Relaxed structures from a DFT study of C2F4 adsorbed on bare Cu(111)

They can include metastable forms and reference structures, such as a clean host or a free molecule. Learned potentials proposed many of the starting structures, and made any amorphous part.

A slab (C2Cu64F4), relaxed in r2SCAN+rVV10 with the first 32 atoms held:
70
Lattice="10.07 0 0 -5.035 8.7209 0 0 0 27" pbc="T T F"
Cu 0 1.454 5
Cu 2.518 1.454 5
Cu 5.035 1.454 5
Cu 7.553 1.454 5
Cu -1.259 3.634 5
Cu 1.259 3.634 5
Cu 3.776 3.634 5
Cu 6.294 3.634 5
Cu -2.518 5.814 5
Cu 0 5.814 5
Cu 2.518 5.814 5
Cu 5.035 5.814 5
Cu -3.776 7.994 5
Cu -1.259 7.994 5
Cu 1.259 7.994 5
Cu 3.776 7.994 5
Cu 1.259 0.727 7.056
Cu 3.776 0.727 7.056
Cu 6.294 0.727 7.056
Cu 8.811 0.727 7.056
Cu 0 2.907 7.056
Cu 2.518 2.907 7.056
Cu 5.035 2.907 7.056
Cu 7.553 2.907 7.056
Cu -1.259 5.087 7.056
Cu 1.259 5.087 7.056
Cu 3.776 5.087 7.056
Cu 6.294 5.087 7.056
Cu -2.518 7.267 7.056
Cu 0 7.267 7.056
Cu 2.518 7.267 7.056
Cu 5.035 7.267 7.056
Cu 2.492 0.01 9.111
Cu 4.986 0.015 9.11
Cu 7.514 0.018 9.09
Cu 10.047 0.011 9.102
Cu 1.227 2.195 9.088
Cu 3.748 2.197 9.093
Cu 6.261 2.199 9.091
Cu 8.773 2.202 9.086
Cu -0.041 4.39 9.102
Cu 2.487 4.381 9.094
Cu 5.009 4.383 9.096
Cu 7.515 4.394 9.102
Cu -1.3 6.569 9.136
Cu 1.214 6.559 9.108
Cu 3.748 6.56 9.093
Cu 6.28 6.556 9.121
Cu -0.05 1.488 11.106
Cu 2.481 1.516 11.106
Cu 5.005 1.504 11.126
Cu 7.508 1.474 11.123
Cu -1.305 3.624 11.104
Cu 6.239 3.638 11.124
Cu 1.227 3.651 11.11
Cu 3.738 3.665 11.128
Cu -0.004 5.83 11.14
Cu 2.489 5.838 11.12
Cu 4.98 5.829 11.123
Cu -3.852 8.033 11.134
Cu 1.232 8.03 11.121
Cu 3.724 8.019 11.117
Cu -2.581 5.768 11.216
Cu -1.27 8.088 11.216
C -2.018 6.174 13.072
C -1.85 7.693 13.07
F -0.717 5.658 13.323
F -3.149 8.21 13.32
F -2.762 5.734 14.114
F -1.104 8.135 14.11

A slab (C2Cu64F4), relaxed in r2SCAN+rVV10 with the first 32 atoms held:
70
Lattice="10.07 0 0 -5.035 8.7209 0 0 0 27" pbc="T T F"
Cu 0 1.454 5
Cu 2.518 1.454 5
Cu 5.035 1.454 5
Cu 7.553 1.454 5
Cu -1.259 3.634 5
Cu 1.259 3.634 5
Cu 3.776 3.634 5
Cu 6.294 3.634 5
Cu -2.518 5.814 5
Cu 0 5.814 5
Cu 2.518 5.814 5
Cu 5.035 5.814 5
Cu -3.776 7.994 5
Cu -1.259 7.994 5
Cu 1.259 7.994 5
Cu 3.776 7.994 5
Cu 1.259 0.727 7.056
Cu 3.776 0.727 7.056
Cu 6.294 0.727 7.056
Cu 8.811 0.727 7.056
Cu 0 2.907 7.056
Cu 2.518 2.907 7.056
Cu 5.035 2.907 7.056
Cu 7.553 2.907 7.056
Cu -1.259 5.087 7.056
Cu 1.259 5.087 7.056
Cu 3.776 5.087 7.056
Cu 6.294 5.087 7.056
Cu -2.518 7.267 7.056
Cu 0 7.267 7.056
Cu 2.518 7.267 7.056
Cu 5.035 7.267 7.056
Cu 2.501 0.009 9.102
Cu 4.99 0.009 9.124
Cu 7.507 0.016 9.101
Cu 10.04 0.023 9.085
Cu 1.223 2.2 9.095
Cu 3.744 2.191 9.097
Cu 6.259 2.196 9.092
Cu 8.779 2.206 9.089
Cu -0.036 4.397 9.113
Cu 2.481 4.377 9.091
Cu 5.003 4.377 9.092
Cu 7.524 4.389 9.108
Cu -1.281 6.564 9.143
Cu 1.214 6.557 9.11
Cu 3.74 6.561 9.088
Cu 6.273 6.561 9.1
Cu -0.046 1.481 11.124
Cu 2.467 1.495 11.121
Cu 4.997 1.497 11.124
Cu 7.516 1.488 11.12
Cu -1.303 3.637 11.123
Cu 1.23 3.637 11.122
Cu 6.245 3.647 11.123
Cu 3.742 3.652 11.128
Cu -2.589 5.806 11.136
Cu 2.509 5.818 11.104
Cu 4.985 5.832 11.109
Cu -3.845 8.036 11.103
Cu 1.253 8.043 11.127
Cu 3.748 8.023 11.106
Cu 0.006 5.78 11.222
Cu -1.343 8.071 11.222
C -0.048 6.486 13.075
C -1.284 7.383 13.08
F -2.375 6.509 13.325
F 1.044 7.361 13.315
F -0.029 5.622 14.118
F -1.296 8.247 14.121

A slab (C2Cu64F4), relaxed in r2SCAN+rVV10 with the first 32 atoms held:
70
Lattice="10.07 0 0 -5.035 8.7209 0 0 0 27" pbc="T T F"
Cu 0 1.454 5
Cu 2.518 1.454 5
Cu 5.035 1.454 5
Cu 7.553 1.454 5
Cu -1.259 3.634 5
Cu 1.259 3.634 5
Cu 3.776 3.634 5
Cu 6.294 3.634 5
Cu -2.518 5.814 5
Cu 0 5.814 5
Cu 2.518 5.814 5
Cu 5.035 5.814 5
Cu -3.776 7.994 5
Cu -1.259 7.994 5
Cu 1.259 7.994 5
Cu 3.776 7.994 5
Cu 1.259 0.727 7.056
Cu 3.776 0.727 7.056
Cu 6.294 0.727 7.056
Cu 8.811 0.727 7.056
Cu 0 2.907 7.056
Cu 2.518 2.907 7.056
Cu 5.035 2.907 7.056
Cu 7.553 2.907 7.056
Cu -1.259 5.087 7.056
Cu 1.259 5.087 7.056
Cu 3.776 5.087 7.056
Cu 6.294 5.087 7.056
Cu -2.518 7.267 7.056
Cu 0 7.267 7.056
Cu 2.518 7.267 7.056
Cu 5.035 7.267 7.056
Cu 2.468 0.013 9.112
Cu 5 0.021 9.095
Cu 7.536 0.01 9.102
Cu 10.039 0.007 9.142
Cu 1.22 2.191 9.108
Cu 3.738 2.196 9.089
Cu 6.259 2.195 9.085
Cu 8.783 2.188 9.1
Cu -0.031 4.38 9.092
Cu 2.487 4.383 9.092
Cu 4.998 4.391 9.101
Cu 7.516 4.382 9.088
Cu -1.291 6.564 9.091
Cu 1.233 6.564 9.097
Cu 3.746 6.575 9.124
Cu 6.257 6.572 9.11
Cu -0.03 1.52 11.135
Cu 2.492 1.491 11.123
Cu 4.988 1.481 11.124
Cu 7.482 1.492 11.103
Cu 3.729 3.649 11.12
Cu 6.255 3.644 11.106
Cu -1.299 3.669 11.109
Cu 1.223 3.669 11.123
Cu -2.525 5.82 11.104
Cu -0.034 5.835 11.128
Cu 2.461 5.825 11.125
Cu 4.99 5.795 11.127
Cu -1.276 8.018 11.122
Cu 1.197 8.017 11.121
Cu -3.744 8.007 11.221
Cu 3.667 8.028 11.221
C -4.382 7.705 13.075
C 4.292 8.322 13.078
F -0.538 0.985 13.321
F 5.482 6.321 13.316
F 3.539 7.9 14.12
F -3.626 8.125 14.116

A slab (C2Cu64F4), relaxed in r2SCAN+rVV10 with the first 32 atoms held:
70
Lattice="10.07 0 0 -5.035 8.7209 0 0 0 27" pbc="T T F"
Cu 0 1.454 5
Cu 2.518 1.454 5
Cu 5.035 1.454 5
Cu 7.553 1.454 5
Cu -1.259 3.634 5
Cu 1.259 3.634 5
Cu 3.776 3.634 5
Cu 6.294 3.634 5
Cu -2.518 5.814 5
Cu 0 5.814 5
Cu 2.518 5.814 5
Cu 5.035 5.814 5
Cu -3.776 7.994 5
Cu -1.259 7.994 5
Cu 1.259 7.994 5
Cu 3.776 7.994 5
Cu 1.259 0.727 7.056
Cu 3.776 0.727 7.056
Cu 6.294 0.727 7.056
Cu 8.811 0.727 7.056
Cu 0 2.907 7.056
Cu 2.518 2.907 7.056
Cu 5.035 2.907 7.056
Cu 7.553 2.907 7.056
Cu -1.259 5.087 7.056
Cu 1.259 5.087 7.056
Cu 3.776 5.087 7.056
Cu 6.294 5.087 7.056
Cu -2.518 7.267 7.056
Cu 0 7.267 7.056
Cu 2.518 7.267 7.056
Cu 5.035 7.267 7.056
Cu 2.481 0.021 9.096
Cu 4.997 0.022 9.096
Cu 7.517 0.02 9.1
Cu 10.032 0.02 9.101
Cu 1.223 2.202 9.097
Cu 3.739 2.201 9.097
Cu 6.256 2.202 9.096
Cu 8.774 2.202 9.097
Cu -0.037 4.381 9.098
Cu 2.481 4.38 9.097
Cu 4.998 4.38 9.096
Cu 7.515 4.381 9.098
Cu -1.296 6.562 9.098
Cu 1.221 6.562 9.097
Cu 3.739 6.563 9.1
Cu 6.258 6.561 9.096
Cu -0.045 1.484 11.123
Cu 2.471 1.48 11.128
Cu 4.988 1.481 11.127
Cu 7.504 1.484 11.122
Cu -1.306 3.662 11.129
Cu 1.212 3.66 11.128
Cu 3.73 3.659 11.128
Cu 6.247 3.66 11.129
Cu -2.563 5.84 11.128
Cu -0.047 5.841 11.129
Cu 2.469 5.837 11.123
Cu 4.991 5.837 11.122
Cu -3.819 8.02 11.123
Cu -1.306 8.021 11.128
Cu 1.208 8.021 11.123
Cu 3.729 8.021 11.14
F 9.434 0.929 14.203
F 3.05 6.381 14.197
C 3.144 7.692 14.172
F 5.468 7.728 14.204
F 1.979 8.302 14.197
C 4.304 8.338 14.175

A slab (C2Cu64F4), relaxed in rev-vdW-DF2 with the first 32 atoms held:
70
Lattice="10.204 0 0 -5.102 8.8369 0 0 0 27.3591" pbc="T T F"
Cu 0 1.473 5.066
Cu 2.551 1.473 5.066
Cu 5.102 1.473 5.066
Cu 7.653 1.473 5.066
Cu -1.276 3.682 5.066
Cu 1.276 3.682 5.066
Cu 3.826 3.682 5.066
Cu 6.378 3.682 5.066
Cu -2.551 5.891 5.066
Cu 0 5.891 5.066
Cu 2.551 5.891 5.066
Cu 5.102 5.891 5.066
Cu -3.826 8.1 5.066
Cu -1.276 8.1 5.066
Cu 1.276 8.1 5.066
Cu 3.826 8.1 5.066
Cu 1.276 0.737 7.15
Cu 3.826 0.737 7.15
Cu 6.378 0.737 7.15
Cu 8.928 0.737 7.15
Cu 0 2.946 7.15
Cu 2.551 2.946 7.15
Cu 5.102 2.946 7.15
Cu 7.653 2.946 7.15
Cu -1.276 5.155 7.15
Cu 1.276 5.155 7.15
Cu 3.826 5.155 7.15
Cu 6.378 5.155 7.15
Cu -2.551 7.364 7.15
Cu 0 7.364 7.15
Cu 2.552 7.364 7.15
Cu 5.102 7.364 7.15
Cu 2.5 0.01 9.237
Cu 5.071 0.02 9.213
Cu 7.644 0.007 9.227
Cu 1.244 2.22 9.22
Cu 3.792 2.223 9.209
Cu 6.346 2.222 9.204
Cu 8.902 2.218 9.214
Cu -0.027 4.437 9.211
Cu 2.524 4.439 9.211
Cu 5.069 4.444 9.213
Cu 7.62 4.439 9.207
Cu 1.253 6.649 9.215
Cu -1.304 6.65 9.21
Cu 3.798 6.664 9.24
Cu 6.344 6.661 9.231
Cu 10.175 0.004 9.259
Cu 7.594 1.51 11.249
Cu -2.557 5.896 11.249
Cu -0.023 1.54 11.26
Cu 2.53 1.51 11.271
Cu 5.062 1.496 11.273
Cu -1.31 3.714 11.259
Cu 1.245 3.715 11.274
Cu 3.787 3.695 11.271
Cu 6.344 3.692 11.256
Cu -0.028 5.91 11.276
Cu 2.502 5.899 11.272
Cu 5.061 5.869 11.254
Cu -1.29 8.122 11.27
Cu 1.223 8.121 11.269
Cu -3.803 8.119 11.391
Cu 3.737 8.125 11.39
C -4.425 7.845 13.277
C 4.344 8.391 13.28
F 9.541 0.93 13.577
F 5.684 6.468 13.573
F 3.579 7.859 14.278
F -3.657 8.375 14.274

A slab (C2Cu64F4), relaxed in vdW-DF2 with the first 32 atoms held:
70
Lattice="10.6168 0 0 -5.3084 9.1944 0 0 0 28.4661" pbc="T T F"
Cu 0 1.533 5.271
Cu 2.655 1.533 5.271
Cu 5.308 1.533 5.271
Cu 7.963 1.533 5.271
Cu -1.327 3.831 5.271
Cu 1.327 3.831 5.271
Cu 3.981 3.831 5.271
Cu 6.636 3.831 5.271
Cu -2.655 6.13 5.271
Cu 0 6.13 5.271
Cu 2.655 6.13 5.271
Cu 5.308 6.13 5.271
Cu -3.981 8.428 5.271
Cu -1.327 8.428 5.271
Cu 1.327 8.428 5.271
Cu 3.981 8.428 5.271
Cu 1.327 0.766 7.439
Cu 3.981 0.766 7.439
Cu 6.636 0.766 7.439
Cu 9.289 0.766 7.439
Cu 0 3.065 7.439
Cu 2.655 3.065 7.439
Cu 5.308 3.065 7.439
Cu 7.963 3.065 7.439
Cu -1.327 5.363 7.439
Cu 1.327 5.363 7.439
Cu 3.981 5.363 7.439
Cu 6.636 5.363 7.439
Cu -2.655 7.662 7.439
Cu 0 7.662 7.439
Cu 2.655 7.662 7.439
Cu 5.308 7.662 7.439
Cu 5.287 0.016 9.573
Cu 1.308 2.301 9.587
Cu 3.959 2.305 9.572
Cu 6.612 2.305 9.565
Cu 9.274 2.296 9.582
Cu -0.016 4.61 9.578
Cu 2.639 4.61 9.575
Cu 5.286 4.618 9.577
Cu 7.939 4.61 9.569
Cu -1.346 6.915 9.575
Cu 1.317 6.911 9.582
Cu 3.966 6.935 9.628
Cu 6.609 6.932 9.619
Cu -2.706 9.192 9.625
Cu 2.667 9.188 9.611
Cu 5.291 9.187 9.663
Cu 5.285 1.55 11.734
Cu 0.005 1.632 11.701
Cu 2.663 1.577 11.725
Cu 7.903 1.577 11.694
Cu 3.956 3.827 11.73
Cu 6.622 3.827 11.714
Cu -1.348 3.858 11.719
Cu 1.315 3.863 11.735
Cu -2.625 6.111 11.691
Cu -0.012 6.136 11.74
Cu 2.608 6.113 11.723
Cu 5.274 6.054 11.698
Cu -1.304 8.44 11.725
Cu 1.269 8.438 11.722
Cu 3.842 8.431 11.902
Cu -3.877 8.455 11.902
C -4.613 8.154 13.782
C 4.569 8.711 13.786
F 10.014 0.942 14.028
F 5.865 6.725 14.013
F 3.82 8.248 14.86
F -3.863 8.606 14.859

The free adsorbate (C2F4), relaxed in rev-vdW-DF2:
6
C2F4
F 1.714 0.002 -0.482
C 0.608 0.125 0.239
F 0.835 0.521 1.484
C -0.608 -0.125 -0.239
F -1.714 0.001 0.481
F -0.835 -0.525 -1.483

The free adsorbate (C2F4), relaxed in vdW-DF2:
6
C2F4
F 1.728 0.001 -0.49
C 0.607 0.125 0.239
F 0.839 0.526 1.499
C -0.607 -0.125 -0.239
F -1.728 0.002 0.488
F -0.84 -0.53 -1.497
